Relaxed structures: CsRbClI

One point defect at a time was put into CsRbClI: Cl vacancy; Rb vacancy; Cl-on-I antisite. The perfect cell has 32 atoms. Its lattice was held, and the atoms relaxed.

CsRbClI (P4mm), relaxed in r2SCAN (VASP):
{"group": "P4mm", "cell": {"a": 5.067, "c": 7.609}, "sites": [["Cl", "1a", 0, 0, 0.0218], ["Cs", "1b", 0.5, 0.5, 0.9936], ["I", "1b", 0.5, 0.5, 0.4966], ["Rb", "1a", 0, 0, 0.4548]]}

CsRbClI (P4mm), relaxed in PBE (VASP):
{"group": "P4mm", "cell": {"a": 5.11, "c": 7.748}, "sites": [["Cl", "1a", 0, 0, 0.0258], ["Cs", "1b", 0.5, 0.5, 0.9937], ["I", "1b", 0.5, 0.5, 0.4981], ["Rb", "1a", 0, 0, 0.4491]]}

A neutral Cl vacancy in CsRbClI (P4mm), 32-atom cell, spin-polarized, relaxed in r2SCAN (VASP):
{"group": "I4mm", "cell": {"a": 14.333, "c": 15.218}, "sites": [["Cl", "2a", 0, 0, 0.4968], ["Cl", "4b", 0, 0.5, 0.0107], ["Cl", "8c", 0.2486, 0.2486, 0.5093], ["Cs", "8d", 0, 0.2534, 0.496], ["Cs", "8d", 0, 0.254, 0.9958], ["I", "8d", 0, 0.2502, 0.7461], ["I", "8d", 0, 0.2504, 0.2482], ["Rb", "2a", 0, 0, 0.2759], ["Rb", "2a", 0, 0, 0.7178], ["Rb", "4b", 0, 0.5, 0.2281], ["Rb", "8c", 0.2498, 0.2498, 0.226]]}

A neutral Cl vacancy in CsRbClI (P4mm), 32-atom cell, spin-polarized, relaxed in PBE (VASP):
{"group": "I4mm", "cell": {"a": 14.453, "c": 15.496}, "sites": [["Cl", "2a", 0, 0, 0.4971], ["Cl", "4b", 0, 0.5, 0.0124], ["Cl", "8c", 0.2492, 0.2492, 0.5111], ["Cs", "8d", 0, 0.2538, 0.4961], ["Cs", "8d", 0, 0.2557, 0.9957], ["I", "8d", 0, 0.2497, 0.7471], ["I", "8d", 0, 0.25, 0.2484], ["Rb", "2a", 0, 0, 0.2789], ["Rb", "2a", 0, 0, 0.7152], ["Rb", "4b", 0, 0.5, 0.2258], ["Rb", "8c", 0.2497, 0.2497, 0.2233]]}

A neutral Rb vacancy in CsRbClI (P4mm), 32-atom cell, spin-polarized, relaxed in r2SCAN (VASP):
{"group": "I4mm", "cell": {"a": 14.333, "c": 15.218}, "sites": [["Cl", "2a", 0, 0, 0.5362], ["Cl", "2a", 0, 0, 0.9615], ["Cl", "4b", 0, 0.5, 0.012], ["Cl", "8c", 0.2499, 0.2499, 0.0112], ["Cs", "8d", 0, 0.2449, 0.4979], ["Cs", "8d", 0, 0.245, 0.997], ["I", "8d", 0, 0.246, 0.2483], ["I", "8d", 0, 0.2535, 0.7487], ["Rb", "2a", 0, 0, 0.749], ["Rb", "4b", 0, 0.5, 0.2265], ["Rb", "8c", 0.2496, 0.2496, 0.2266]]}

A neutral Rb vacancy in CsRbClI (P4mm), 32-atom cell, spin-polarized, relaxed in PBE (VASP):
{"group": "I4mm", "cell": {"a": 14.453, "c": 15.496}, "sites": [["Cl", "2a", 0, 0, 0.5373], ["Cl", "2a", 0, 0, 0.9613], ["Cl", "4b", 0, 0.5, 0.0133], ["Cl", "8c", 0.25, 0.25, 0.5131], ["Cs", "8d", 0, 0.2449, 0.498], ["Cs", "8d", 0, 0.2452, 0.9971], ["I", "8d", 0, 0.2475, 0.2491], ["I", "8d", 0, 0.254, 0.7493], ["Rb", "2a", 0, 0, 0.7494], ["Rb", "4b", 0, 0.5, 0.2233], ["Rb", "8c", 0.2493, 0.2493, 0.2237]]}

A neutral Cl-on-I antisite in CsRbClI (P4mm), 32-atom cell, relaxed in r2SCAN (VASP):
{"group": "I4mm", "cell": {"a": 14.333, "c": 15.218}, "sites": [["Cl", "2a", 0, 0, 0.2515], ["Cl", "8d", 0, 0.2483, 0.4874], ["Cl", "8d", 0, 0.2497, 0.0335], ["Cs", "2a", 0, 0, 0.0159], ["Cs", "2a", 0, 0, 0.4799], ["Cs", "4b", 0, 0.5, 0.4966], ["Cs", "8c", 0.2416, 0.2416, 0.9966], ["I", "2a", 0, 0, 0.7437], ["I", "4b", 0, 0.5, 0.2479], ["I", "8c", 0.2467, 0.2467, 0.7478], ["Rb", "8d", 0, 0.2381, 0.2522], ["Rb", "8d", 0, 0.2514, 0.7043]]}

A neutral Cl-on-I antisite in CsRbClI (P4mm), 32-atom cell, relaxed in PBE (VASP):
{"group": "I4mm", "cell": {"a": 14.453, "c": 15.496}, "sites": [["Cl", "2a", 0, 0, 0.2525], ["Cl", "8d", 0, 0.2484, 0.0328], ["Cl", "8d", 0, 0.2487, 0.491], ["Cs", "2a", 0, 0, 0.015], ["Cs", "2a", 0, 0, 0.4798], ["Cs", "4b", 0, 0.5, 0.4961], ["Cs", "8c", 0.2415, 0.2415, 0.9969], ["I", "2a", 0, 0, 0.743], ["I", "4b", 0, 0.5, 0.2478], ["I", "8c", 0.2465, 0.2465, 0.7488], ["Rb", "8d", 0, 0.2386, 0.2485], ["Rb", "8d", 0, 0.251, 0.7043]]}
